Relaxed structures from a DFT study of one H2 molecule in amorphous Ga2O3

They can include metastable forms, forms that only their symmetry keeps from distorting, and reference structures, such as a clean host or a free molecule. Many lattices were held, and may come from another functional. Learned potentials proposed many of the starting structures, and made any amorphous part.

A cell of the film with one added H2 (42 Ga, 2 H and 63 O atoms), relaxed in r2SCAN+rVV10:
107
Lattice="11.1142 0.0982 0.0598 0.1027 10.4354 0.2634 0.0527 0.2653 10.5203" pbc="T T T"
Ga 11.164 5.563 0.241
O 9.42 6.29 0.34
O 10.282 9.085 0.462
O 5.587 9.77 0.943
Ga 3.777 9.952 0.913
O 0.471 1.891 1.128
O 7.483 8.08 1.14
Ga 10.51 0.423 1.209
Ga 6.719 6.31 1.283
Ga 9.293 7.795 1.322
Ga 2.584 4.762 1.365
O 5.041 6.966 1.652
O 1.095 9.774 1.728
O 0.924 5.559 1.831
O 3.137 3.073 2.036
Ga 1.999 1.665 2.138
O 3.308 0.207 2.286
O 8.498 2.86 2.32
Ga 6.528 9.101 2.537
O 9.385 10.473 2.789
O 6.342 0.457 2.945
O 3.488 5.318 2.942
O 7.467 5.852 2.904
O 10.217 7.58 2.889
O 2.245 7.819 2.953
Ga 8.019 1.295 3.099
H 10.577 3.351 3.289
Ga 0.756 6.736 3.302
Ga 7.767 4.09 3.399
Ga 3.941 7.1 3.35
Ga 1.774 9.598 3.544
Ga 4.155 3.676 3.562
O 5.039 8.629 3.622
O 1.346 1.052 3.74
O 5.997 3.486 3.673
H 11.1 3.619 3.757
O 7.778 8.492 3.815
Ga 4.706 10.458 4.039
Ga 9.614 8.96 4.116
O 4.109 1.822 4.405
Ga 7.639 6.782 4.579
O 0.392 8.871 4.616
O 7.832 1.839 4.916
O 0.673 5.676 4.855
Ga 5.928 2.194 5.09
O 8.407 4.755 5.074
O 3.122 9.825 5.087
O 3.296 6.736 5.174
Ga 2.405 1.362 5.322
O 4.028 4.285 5.396
O 9.245 7.225 5.492
O 1.75 3.189 5.639
O 9.45 10.066 5.622
O 5.863 0.355 5.661
Ga 2.343 5.07 5.67
Ga 10.133 5.521 5.835
O 6.267 6.581 5.776
Ga 3.132 8.252 6.12
Ga 5.457 4.994 6.273
O 0.763 0.818 6.446
Ga 11.206 9.704 6.404
O 6.317 3.346 6.503
Ga 7.888 10.585 6.463
Ga 8.237 3.24 6.554
O 10.062 3.752 6.605
Ga 0.387 2.628 6.722
O 3.296 0.944 7.071
O 1.565 8.434 7.066
O 4.573 8.451 7.239
Ga 9.028 7.779 7.336
O 7.44 8.905 7.266
Ga 4.875 10.245 7.304
O 8.378 1.501 7.414
O 10.482 6.384 7.518
O 2.175 5.528 7.559
Ga 6.216 7.377 7.664
O 10.207 9.101 7.942
O 5.367 5.641 8.018
Ga 0.967 6.962 7.979
O 7.956 6.626 8.275
Ga 2.042 0.907 8.431
O 1.165 2.567 8.43
O 7.933 3.854 8.508
O 5.558 0.319 8.586
O 4.326 3.473 8.835
Ga 2.914 4.634 9.007
Ga 8.022 1.934 9.243
Ga 6.103 4.293 9.172
Ga 4.837 1.801 9.414
O 0.913 10.224 9.394
Ga 10.011 10.263 9.352
Ga 8.637 5.401 9.498
O 5.822 7.915 9.508
O 10.251 4.5 9.848
O 0.959 7.192 9.827
O 8.172 10.442 9.835
O 9.873 1.629 9.947
O 3.204 1.139 9.995
O 6.411 2.514 10.037
Ga 0.188 2.928 9.985
Ga 6.637 9.506 9.978
O 1.613 4.314 10.337
O 3.645 5.725 10.386
O 6.978 5.287 10.541
Ga 4.344 7.394 10.474
O 3.095 8.743 10.625
Ga 1.2 8.893 10.681

A cell of the film with one added H2 (42 Ga, 2 H and 63 O atoms), relaxed in r2SCAN+rVV10:
107
Lattice="11.1142 0.0982 0.0598 0.1027 10.4354 0.2634 0.0527 0.2653 10.5203" pbc="T T T"
Ga 0.055 5.465 0.185
O 9.432 6.305 0.316
O 10.29 9.091 0.464
O 5.589 9.779 0.939
Ga 3.778 9.967 0.918
O 0.437 1.904 1.145
O 7.49 8.086 1.135
Ga 10.499 0.426 1.203
H 5.073 3.822 1.173
H 5.637 3.353 1.308
Ga 6.738 6.308 1.265
Ga 9.297 7.798 1.313
Ga 2.566 4.767 1.388
O 5.065 6.975 1.645
O 1.095 9.79 1.732
O 0.903 5.549 1.848
O 3.031 3.09 2.13
Ga 1.952 1.651 2.163
O 3.3 0.219 2.292
O 8.469 2.865 2.319
Ga 6.524 9.103 2.529
O 9.378 10.473 2.785
O 6.332 0.465 2.934
O 3.523 5.326 2.931
O 7.478 5.851 2.897
O 10.215 7.585 2.881
O 2.243 7.813 2.935
Ga 8.013 1.295 3.099
Ga 0.751 6.74 3.313
Ga 3.945 7.103 3.345
Ga 7.761 4.091 3.414
Ga 1.773 9.585 3.546
Ga 4.138 3.675 3.589
O 5.034 8.633 3.616
O 5.99 3.514 3.745
O 1.316 1.029 3.764
O 7.772 8.504 3.813
Ga 4.704 10.461 4.038
Ga 9.615 8.961 4.107
O 4.108 1.817 4.416
Ga 7.63 6.793 4.565
O 0.397 8.842 4.617
O 0.663 5.653 4.845
O 7.828 1.826 4.918
Ga 5.926 2.187 5.114
O 8.41 4.737 5.083
O 3.121 9.819 5.086
O 3.274 6.734 5.163
Ga 2.404 1.354 5.327
O 4.013 4.284 5.416
O 9.242 7.215 5.475
O 1.748 3.178 5.638
O 9.463 10.059 5.617
O 5.862 0.345 5.657
Ga 2.329 5.064 5.678
Ga 10.131 5.513 5.834
O 6.26 6.574 5.758
Ga 3.131 8.245 6.119
Ga 5.462 4.985 6.264
Ga 11.217 9.697 6.401
O 0.769 0.808 6.464
O 6.314 3.334 6.532
Ga 7.894 10.582 6.451
Ga 8.243 3.241 6.551
O 10.072 3.745 6.601
Ga 0.393 2.622 6.729
O 3.303 0.941 7.073
O 1.571 8.431 7.071
O 4.575 8.441 7.232
O 7.441 8.904 7.245
Ga 9.029 7.784 7.312
Ga 4.876 10.235 7.301
O 8.396 1.495 7.398
O 10.483 6.386 7.512
O 2.171 5.527 7.566
Ga 6.218 7.374 7.656
O 10.214 9.092 7.937
O 5.373 5.64 8.008
Ga 0.964 6.964 7.986
O 7.959 6.626 8.239
Ga 2.043 0.902 8.429
O 1.171 2.565 8.437
O 7.96 3.858 8.488
O 5.558 0.313 8.581
O 4.336 3.488 8.857
Ga 2.918 4.644 9.019
Ga 6.132 4.294 9.148
Ga 8.043 1.924 9.218
Ga 10.02 10.252 9.346
Ga 4.84 1.804 9.398
O 0.92 10.218 9.397
Ga 8.663 5.417 9.462
O 5.825 7.917 9.5
O 10.264 4.506 9.838
O 0.968 7.193 9.835
O 8.18 10.431 9.817
O 9.88 1.624 9.935
O 3.209 1.147 9.992
O 6.437 2.501 9.99
Ga 0.193 2.929 9.989
Ga 6.639 9.508 9.975
O 1.618 4.31 10.348
O 3.624 5.744 10.4
O 7.018 5.313 10.497
Ga 4.35 7.401 10.478
O 3.103 8.753 10.634
Ga 1.209 8.896 10.691

A cell of the film with one added H2 (42 Ga, 2 H and 63 O atoms), relaxed in r2SCAN+rVV10:
107
Lattice="11.1142 0.0982 0.0598 0.1027 10.4354 0.2634 0.0527 0.2653 10.5203" pbc="T T T"
Ga 11.163 5.564 0.248
O 9.42 6.293 0.331
O 10.287 9.082 0.465
Ga 3.782 9.974 0.925
O 5.594 9.786 0.955
O 0.43 1.9 1.148
O 7.489 8.087 1.128
Ga 10.495 0.419 1.203
Ga 6.727 6.308 1.253
Ga 9.294 7.794 1.319
H 5.446 2.055 1.385
H 4.734 2.287 1.412
Ga 2.566 4.791 1.389
O 5.068 7.003 1.646
O 1.087 9.786 1.738
O 0.904 5.565 1.848
Ga 1.933 1.656 2.18
O 2.977 3.122 2.168
O 3.286 0.22 2.3
O 8.488 2.843 2.314
Ga 6.525 9.084 2.54
O 9.381 10.455 2.787
O 3.549 5.34 2.92
O 7.471 5.843 2.877
O 10.213 7.578 2.886
O 2.245 7.817 2.942
O 6.357 0.438 2.967
Ga 8.035 1.282 3.114
Ga 0.752 6.747 3.318
Ga 7.756 4.083 3.376
Ga 3.947 7.111 3.351
Ga 4.132 3.687 3.593
O 5.032 8.636 3.63
Ga 1.77 9.586 3.552
O 5.983 3.504 3.699
O 1.306 1.027 3.778
O 7.775 8.47 3.811
Ga 4.704 10.462 4.043
Ga 9.609 8.947 4.116
O 4.107 1.818 4.413
Ga 7.645 6.755 4.565
O 0.395 8.837 4.62
O 0.671 5.654 4.845
O 7.829 1.844 4.917
Ga 5.924 2.194 5.097
O 8.409 4.754 5.05
O 3.12 9.822 5.093
O 3.278 6.732 5.17
Ga 2.404 1.352 5.335
O 4.014 4.286 5.414
O 9.249 7.214 5.484
O 1.753 3.177 5.649
O 9.457 10.066 5.61
O 5.866 0.36 5.671
Ga 2.331 5.064 5.687
Ga 10.141 5.516 5.83
O 6.269 6.575 5.761
Ga 3.131 8.245 6.123
Ga 5.46 4.995 6.263
Ga 11.214 9.698 6.399
O 0.767 0.806 6.471
Ga 8.243 3.246 6.527
O 6.315 3.345 6.511
Ga 7.892 10.582 6.454
O 10.072 3.742 6.566
Ga 0.39 2.62 6.731
O 3.302 0.942 7.079
O 1.57 8.43 7.073
O 4.577 8.443 7.233
O 7.442 8.901 7.239
Ga 9.027 7.778 7.321
Ga 4.877 10.237 7.308
O 8.41 1.502 7.382
O 10.482 6.376 7.518
O 2.173 5.528 7.573
Ga 6.219 7.379 7.66
O 10.215 9.088 7.932
O 5.372 5.642 8.008
Ga 0.961 6.964 7.989
O 7.956 6.643 8.276
Ga 2.042 0.903 8.435
O 1.167 2.565 8.439
O 7.974 3.878 8.461
O 5.546 0.299 8.597
O 4.333 3.485 8.863
Ga 2.92 4.646 9.027
Ga 6.134 4.287 9.131
Ga 8.067 1.926 9.195
Ga 10.026 10.243 9.346
Ga 4.845 1.802 9.404
O 0.921 10.214 9.401
Ga 8.651 5.406 9.477
O 5.825 7.917 9.506
O 10.259 4.501 9.848
O 0.963 7.193 9.838
O 8.184 10.429 9.797
O 9.886 1.619 9.93
O 6.462 2.505 9.931
O 3.208 1.15 9.996
Ga 0.194 2.93 9.993
Ga 6.644 9.506 9.99
O 1.618 4.314 10.353
O 3.633 5.745 10.406
O 6.989 5.273 10.522
Ga 4.347 7.408 10.48
O 3.101 8.759 10.641
Ga 1.21 8.894 10.698

A cell of the film with one added H2 (42 Ga, 2 H and 63 O atoms), relaxed in r2SCAN+rVV10:
107
Lattice="11.1142 0.0982 0.0598 0.1027 10.4354 0.2634 0.0527 0.2653 10.5203" pbc="T T T"
H 8.455 3.015 0.159
O 9.441 6.221 0.33
O 10.311 9.046 0.409
H 8.47 2.925 0.934
O 5.611 9.762 0.898
Ga 3.802 9.953 0.861
O 0.478 1.917 1.096
O 7.511 8.053 1.099
Ga 10.54 0.423 1.153
Ga 2.619 4.745 1.308
Ga 6.739 6.295 1.252
Ga 9.32 7.761 1.268
O 5.058 6.95 1.605
O 1.123 9.787 1.664
O 0.943 5.517 1.777
O 3.176 3.059 1.978
Ga 2.021 1.663 2.085
O 3.333 0.202 2.238
O 8.655 2.851 2.531
Ga 6.555 9.107 2.477
O 9.419 10.456 2.738
O 10.236 7.557 2.841
O 6.391 0.461 2.904
O 3.51 5.308 2.888
O 7.468 5.837 2.891
O 2.245 7.806 2.887
Ga 8.087 1.24 3.171
Ga 0.772 6.698 3.238
Ga 3.95 7.098 3.289
Ga 4.178 3.666 3.511
Ga 7.77 4.101 3.459
Ga 1.787 9.591 3.486
O 6.02 3.451 3.635
O 5.061 8.624 3.563
O 1.358 1.053 3.683
O 7.791 8.499 3.765
Ga 4.739 10.449 3.996
Ga 9.634 8.934 4.072
O 4.12 1.816 4.356
Ga 7.624 6.81 4.546
O 0.403 8.877 4.564
O 0.664 5.644 4.79
O 7.824 1.82 4.953
O 3.133 9.814 5.027
Ga 5.918 2.179 5.077
O 8.389 4.768 5.112
O 3.285 6.729 5.105
Ga 2.416 1.352 5.265
O 4.042 4.288 5.339
O 9.249 7.233 5.436
O 5.855 0.324 5.6
O 1.768 3.178 5.582
Ga 2.345 5.056 5.604
O 9.449 10.077 5.562
O 6.259 6.586 5.741
Ga 10.135 5.512 5.796
Ga 3.13 8.24 6.061
Ga 5.458 4.99 6.24
Ga 11.213 9.709 6.347
O 0.782 0.812 6.397
O 6.307 3.338 6.478
Ga 7.9 10.588 6.453
Ga 8.239 3.238 6.563
O 10.078 3.732 6.55
Ga 0.412 2.627 6.677
O 3.315 0.931 7.017
O 1.565 8.429 7.006
O 4.564 8.422 7.193
O 7.443 8.908 7.231
Ga 4.877 10.211 7.248
Ga 9.036 7.779 7.282
O 8.386 1.495 7.423
O 2.175 5.526 7.492
O 10.487 6.394 7.457
Ga 6.223 7.371 7.629
Ga 0.974 6.96 7.923
O 10.202 9.109 7.878
O 5.374 5.644 7.979
O 7.971 6.64 8.241
Ga 2.044 0.872 8.362
O 1.203 2.55 8.375
O 5.566 0.302 8.522
O 7.932 3.871 8.453
O 4.311 3.474 8.727
Ga 2.916 4.633 8.94
Ga 6.098 4.287 9.125
Ga 4.804 1.799 9.296
Ga 8.036 1.937 9.257
O 0.942 10.169 9.32
Ga 10.027 10.243 9.307
Ga 8.66 5.397 9.441
O 5.834 7.922 9.459
O 10.327 4.518 9.683
O 0.979 7.176 9.772
O 8.19 10.449 9.845
O 3.204 1.12 9.932
O 9.96 1.572 9.879
O 6.36 2.508 9.947
Ga 0.224 2.918 9.924
Ga 6.649 9.512 9.923
O 1.646 4.294 10.287
O 3.666 5.714 10.324
Ga 4.365 7.382 10.427
O 6.981 5.293 10.487
Ga 0.14 5.705 10.633
O 3.119 8.73 10.593
Ga 1.226 8.877 10.634

A cell of the film with one added H2 (42 Ga, 2 H and 63 O atoms), relaxed in r2SCAN+rVV10:
107
Lattice="11.1142 0.0982 0.0598 0.1027 10.4354 0.2634 0.0527 0.2653 10.5203" pbc="T T T"
Ga 11.162 5.552 0.243
O 9.407 6.238 0.383
O 10.27 9.015 0.507
Ga 3.755 9.946 0.931
O 5.569 9.78 0.96
O 7.465 8.081 1.13
O 0.478 1.921 1.206
Ga 6.654 6.327 1.242
Ga 10.496 0.448 1.265
Ga 2.593 4.77 1.367
Ga 9.264 7.742 1.371
O 4.986 6.991 1.629
O 0.922 5.554 1.834
O 1.069 9.787 1.753
O 3.159 3.081 2.036
Ga 2.016 1.682 2.183
O 3.295 0.207 2.306
O 8.521 2.867 2.327
Ga 6.528 9.111 2.545
O 9.379 10.472 2.837
O 3.482 5.333 2.946
O 7.4 5.874 2.858
O 10.206 7.561 2.931
O 6.347 0.461 2.967
O 2.231 7.838 2.961
Ga 8.024 1.313 3.116
Ga 7.745 4.121 3.34
Ga 0.761 6.732 3.292
Ga 3.929 7.117 3.353
O 5.995 3.472 3.645
Ga 4.161 3.69 3.558
O 5.037 8.633 3.627
Ga 1.753 9.613 3.57
O 1.344 1.077 3.781
O 7.776 8.477 3.806
Ga 4.702 10.457 4.054
Ga 9.603 8.959 4.152
O 4.105 1.826 4.414
Ga 7.626 6.764 4.571
O 0.375 8.909 4.651
O 0.679 5.677 4.834
O 7.824 1.86 4.929
O 8.357 4.85 5
Ga 5.918 2.201 5.084
O 3.112 9.828 5.101
O 3.28 6.752 5.179
Ga 2.411 1.371 5.351
O 4.037 4.305 5.382
O 9.234 7.262 5.504
O 5.846 0.356 5.67
O 1.784 3.201 5.665
Ga 2.347 5.081 5.665
O 9.423 10.08 5.655
Ga 10.12 5.551 5.77
O 6.252 6.61 5.782
Ga 3.104 8.259 6.14
O 10.061 3.726 6.317
Ga 5.461 5.014 6.263
Ga 11.18 9.738 6.439
O 0.747 0.849 6.512
Ga 8.231 3.202 6.496
O 6.323 3.371 6.481
Ga 7.846 10.561 6.482
Ga 0.408 2.689 6.744
O 3.285 0.932 7.088
O 1.539 8.441 7.089
O 4.547 8.449 7.26
O 7.415 8.89 7.289
Ga 4.867 10.24 7.323
O 8.265 1.487 7.427
Ga 9.015 7.766 7.352
O 10.469 6.342 7.498
O 2.159 5.522 7.558
Ga 6.199 7.374 7.673
O 5.363 5.637 8.013
Ga 0.939 6.95 7.975
O 10.185 9.092 7.972
H 10.038 2.342 8.213
H 9.969 3.082 8.283
O 7.95 6.627 8.309
Ga 2.009 0.898 8.431
O 1.239 2.617 8.464
O 7.934 3.839 8.511
O 5.54 0.314 8.609
O 4.316 3.462 8.825
Ga 2.876 4.592 8.998
Ga 6.091 4.285 9.158
Ga 7.973 1.903 9.272
Ga 4.805 1.796 9.438
O 0.877 10.236 9.432
Ga 9.987 10.206 9.429
Ga 8.624 5.387 9.522
O 5.797 7.902 9.521
O 10.262 4.476 9.835
O 0.938 7.183 9.824
O 8.151 10.426 9.85
O 3.176 1.128 10.01
Ga 0.221 2.907 10.049
Ga 6.613 9.492 9.998
O 9.856 1.568 10.104
O 6.382 2.515 10.055
O 1.606 4.312 10.366
O 3.627 5.713 10.365
Ga 4.289 7.393 10.449
O 6.951 5.273 10.539
O 3.057 8.751 10.629
Ga 1.166 8.887 10.711

A cell of the film (42 Ga and 63 O atoms), relaxed in r2SCAN+rVV10:
105
Lattice="11.1142 0.0982 0.0598 0.1027 10.4354 0.2634 0.0527 0.2653 10.5203" pbc="T T T"
Ga 11.163 5.563 0.242
O 9.42 6.291 0.34
O 10.283 9.086 0.465
O 5.585 9.774 0.944
Ga 3.774 9.954 0.915
O 0.469 1.903 1.137
O 7.481 8.082 1.14
Ga 10.511 0.431 1.215
Ga 6.716 6.313 1.282
Ga 9.291 7.797 1.322
Ga 2.584 4.759 1.362
O 5.038 6.969 1.649
O 1.097 9.783 1.727
O 0.914 5.536 1.838
O 3.146 3.072 2.029
Ga 2.002 1.67 2.138
O 3.307 0.209 2.288
O 8.532 2.862 2.34
Ga 6.529 9.107 2.537
O 9.386 10.468 2.79
O 6.348 0.462 2.947
O 3.488 5.319 2.938
O 7.464 5.853 2.904
O 10.217 7.58 2.888
O 2.238 7.818 2.944
Ga 8.031 1.299 3.106
Ga 0.754 6.729 3.298
Ga 3.937 7.103 3.345
Ga 7.774 4.092 3.396
Ga 1.77 9.601 3.543
Ga 4.16 3.678 3.557
O 5.037 8.632 3.619
O 1.341 1.064 3.739
O 6.003 3.483 3.668
O 7.777 8.493 3.814
Ga 4.707 10.46 4.039
Ga 9.615 8.959 4.117
O 4.109 1.824 4.403
Ga 7.638 6.783 4.578
O 0.392 8.874 4.617
O 0.664 5.658 4.842
O 7.832 1.837 4.924
Ga 5.929 2.193 5.088
O 8.412 4.755 5.072
O 3.117 9.826 5.082
O 3.284 6.738 5.167
Ga 2.404 1.365 5.321
O 4.028 4.29 5.39
O 9.243 7.226 5.492
O 1.753 3.188 5.643
O 9.449 10.065 5.624
O 5.86 0.354 5.659
Ga 2.339 5.067 5.662
Ga 10.132 5.52 5.834
O 6.267 6.58 5.776
Ga 3.128 8.253 6.117
Ga 5.456 4.994 6.272
O 0.763 0.818 6.446
Ga 11.205 9.705 6.406
O 6.317 3.347 6.5
Ga 7.886 10.585 6.464
Ga 8.237 3.237 6.553
O 10.061 3.748 6.601
Ga 0.388 2.628 6.724
O 3.295 0.943 7.07
O 1.564 8.434 7.068
O 4.57 8.45 7.235
Ga 9.027 7.78 7.335
O 7.437 8.905 7.266
Ga 4.873 10.245 7.303
O 8.377 1.5 7.417
O 10.483 6.385 7.516
O 2.175 5.529 7.554
Ga 6.215 7.377 7.664
O 10.205 9.102 7.944
O 5.366 5.642 8.017
Ga 0.967 6.962 7.98
O 7.955 6.627 8.274
Ga 2.041 0.906 8.43
O 1.163 2.566 8.433
O 7.932 3.854 8.508
O 5.557 0.32 8.584
O 4.327 3.474 8.833
Ga 2.915 4.636 9.003
Ga 8.022 1.934 9.245
Ga 6.103 4.293 9.172
Ga 4.837 1.802 9.414
O 0.913 10.225 9.394
Ga 10.011 10.264 9.355
Ga 8.637 5.402 9.498
O 5.819 7.918 9.506
O 10.251 4.502 9.843
O 0.96 7.191 9.83
O 8.171 10.443 9.838
O 3.203 1.14 9.994
O 9.873 1.629 9.952
O 6.41 2.515 10.039
Ga 0.187 2.929 9.989
Ga 6.635 9.509 9.978
O 1.614 4.316 10.332
O 3.643 5.728 10.383
O 6.977 5.288 10.541
Ga 4.342 7.396 10.472
O 3.093 8.746 10.625
Ga 1.198 8.896 10.683

A cell of the film with one added H2 (42 Ga, 2 H and 63 O atoms), relaxed in r2SCAN+rVV10:
107
Lattice="10.7767 0.0736 0.2596 0.0737 10.7479 0.222 0.2595 0.2242 10.6648" pbc="T T T"
Ga 5.1 0.138 0.195
Ga 2.942 7.8 0.245
O 7.642 2.395 0.35
Ga 7.18 7 0.477
O 1.913 3.028 0.833
O 5.487 6.381 0.83
O 10.188 9.26 0.89
Ga 8.262 9.917 1.337
Ga 10.036 5.47 1.354
O 5.197 3.548 1.604
H 1.981 10.699 1.595
O 6.443 10.375 1.714
H 1.308 0.118 1.788
Ga 8.706 2.37 1.827
O 4.107 0.604 1.938
O 9.989 3.714 1.868
O 2.226 8.023 1.913
O 7.818 8.093 1.872
Ga 0.4 8.394 1.92
O 8.971 0.555 2.133
Ga 5.249 5.263 2.271
Ga 0.92 3.092 2.353
O 10.467 6.79 2.539
Ga 4.307 2.293 2.678
O 5.059 8.206 3.03
Ga 5.118 10.073 3.127
O 3.782 5.687 3.237
O 0.385 1.58 3.29
O 7.861 2.976 3.363
O 0.929 4.601 3.441
O 6.705 5.754 3.367
Ga 6.823 7.642 3.385
Ga 3.277 7.537 3.473
O 2.771 2.82 3.59
O 10.75 9.38 3.698
Ga 9.862 0.291 3.776
O 5.398 2.193 4.23
Ga 2.595 4.608 4.239
Ga 7.863 4.569 4.288
Ga 10.864 6.238 4.316
O 2.752 9.153 4.293
O 1.865 6.685 4.572
O 9.122 5.762 4.747
O 8.272 0.466 4.772
O 7.648 8.363 4.844
Ga 1.49 1.584 4.851
Ga 7.224 2.014 4.937
Ga 0.958 8.96 5.03
O 5.303 10.191 4.968
O 2.915 0.616 5.482
O 0.307 10.76 5.486
Ga 4.621 1.243 5.639
O 10.48 7.623 5.74
O 0.814 2.991 5.774
O 7.658 3.6 5.855
Ga 8.711 7.231 5.919
O 4.226 7.473 5.926
O 2.981 4.819 6.024
Ga 3.668 9.395 5.967
Ga 7.144 9.954 5.967
O 6.394 0.951 6.414
Ga 2.577 6.675 6.36
O 1.896 8.613 6.664
O 5.65 5.032 6.907
Ga 10.009 0.238 7.025
Ga 5.752 6.936 6.992
O 6.327 8.743 7.104
O 4.395 2.279 7.224
Ga 4.123 4.072 7.243
O 7.664 6.409 7.16
O 8.664 9.815 7.227
Ga 10.794 3.384 7.592
Ga 7.4 4.47 7.59
O 4.121 10.01 7.746
O 9.761 1.83 7.864
O 1.631 6.399 7.929
Ga 5.838 1.557 8.206
O 9.393 4.56 8.155
Ga 0.907 8.159 8.229
O 7.277 2.704 8.505
O 10.935 10.053 8.628
O 1.294 3.609 8.658
O 4.9 7.315 8.682
O 9.893 7.69 8.791
Ga 5.634 9.068 8.805
Ga 8.698 9.157 8.943
O 3.773 4.567 8.957
Ga 3.011 10.206 9.145
Ga 9.733 5.932 9.314
O 6.261 10.741 9.346
Ga 2.097 5.275 9.393
Ga 8.731 1.882 9.469
O 6.509 4.917 9.555
O 1.893 0.715 9.66
O 7.267 8.334 9.725
O 1.992 8.711 9.663
Ga 4.911 5.858 9.806
O 5.094 2.038 10.06
Ga 1.403 2.466 10.085
O 8.802 10.702 10.138
O 0.466 5.732 10.19
Ga 10.949 10.794 10.353
O 10.416 1.859 10.518
Ga 6.283 3.372 10.524
O 4.313 9.549 10.501
O 3.24 6.237 10.675
O 8.756 5.96 10.958

A cell of the film with one added H2 (42 Ga, 2 H and 63 O atoms), relaxed in r2SCAN+rVV10:
107
Lattice="10.7767 0.0736 0.2596 0.0737 10.7479 0.222 0.2595 0.2242 10.6648" pbc="T T T"
Ga 5.089 0.139 0.199
O 7.627 2.386 0.339
Ga 2.96 7.778 0.257
Ga 7.171 7 0.473
O 1.9 3.101 0.809
O 5.479 6.382 0.828
O 10.16 9.235 0.908
Ga 10.032 5.471 1.341
Ga 8.244 9.911 1.346
O 5.191 3.548 1.594
O 6.431 10.383 1.72
Ga 8.704 2.371 1.808
O 4.079 0.597 1.937
O 9.984 3.716 1.858
O 2.237 8.039 1.917
O 7.802 8.09 1.875
Ga 0.409 8.385 1.915
O 8.972 0.556 2.118
Ga 0.922 3.112 2.341
Ga 5.245 5.261 2.266
O 10.466 6.787 2.533
Ga 4.304 2.289 2.667
O 5.058 8.207 3.035
Ga 5.103 10.076 3.131
O 0.429 1.556 3.229
O 3.784 5.695 3.236
O 7.886 2.975 3.36
O 0.923 4.61 3.435
O 6.704 5.749 3.362
Ga 6.817 7.637 3.39
Ga 3.282 7.541 3.482
O 2.778 2.841 3.578
Ga 9.884 0.299 3.75
O 10.789 9.399 3.68
O 5.427 2.188 4.197
Ga 2.59 4.625 4.235
Ga 7.865 4.569 4.283
Ga 10.859 6.243 4.314
O 2.765 9.147 4.314
O 1.867 6.678 4.575
O 8.294 0.458 4.759
Ga 1.498 1.601 4.808
O 9.119 5.765 4.751
Ga 7.254 2.009 4.926
O 7.64 8.356 4.853
Ga 0.966 8.973 5.029
O 5.311 10.186 4.973
O 2.946 0.635 5.405
O 0.324 10.774 5.481
Ga 4.655 1.241 5.6
O 0.785 2.997 5.736
O 10.478 7.638 5.716
O 7.658 3.601 5.849
Ga 8.715 7.233 5.922
O 4.222 7.477 5.946
O 2.978 4.817 6.022
Ga 3.672 9.394 5.997
Ga 7.163 9.952 5.967
O 6.416 0.951 6.403
Ga 2.57 6.673 6.369
O 1.885 8.612 6.673
O 5.66 5.044 6.895
Ga 10.041 0.228 7.034
Ga 5.758 6.949 7.003
O 6.307 8.769 7.112
H 2.201 1.134 7.219
O 4.41 2.281 7.188
Ga 4.139 4.076 7.224
O 7.67 6.425 7.174
O 8.689 9.806 7.226
Ga 10.796 3.378 7.579
Ga 7.402 4.472 7.585
H 1.652 1.164 7.73
O 9.75 1.827 7.847
O 4.068 10.033 7.792
O 1.626 6.385 7.936
O 9.396 4.559 8.143
Ga 5.833 1.552 8.194
Ga 0.917 8.156 8.249
O 7.266 2.707 8.495
O 1.296 3.566 8.662
O 4.898 7.315 8.686
O 10.969 10.074 8.664
O 9.898 7.7 8.791
Ga 5.612 9.078 8.819
O 3.775 4.561 8.939
Ga 8.69 9.154 8.945
Ga 2.974 10.22 9.224
Ga 9.731 5.936 9.299
O 6.263 10.747 9.347
Ga 2.093 5.239 9.399
Ga 8.719 1.882 9.451
O 6.504 4.916 9.552
O 7.258 8.336 9.724
O 1.998 8.682 9.684
Ga 4.904 5.852 9.8
O 1.899 0.631 9.981
O 5.077 2.035 10.05
Ga 1.395 2.443 10.117
O 8.797 10.697 10.143
O 0.46 5.721 10.176
Ga 10.913 10.79 10.405
O 10.395 1.87 10.5
Ga 6.271 3.368 10.514
O 4.334 9.527 10.508
O 3.239 6.215 10.679
O 8.753 5.968 10.945
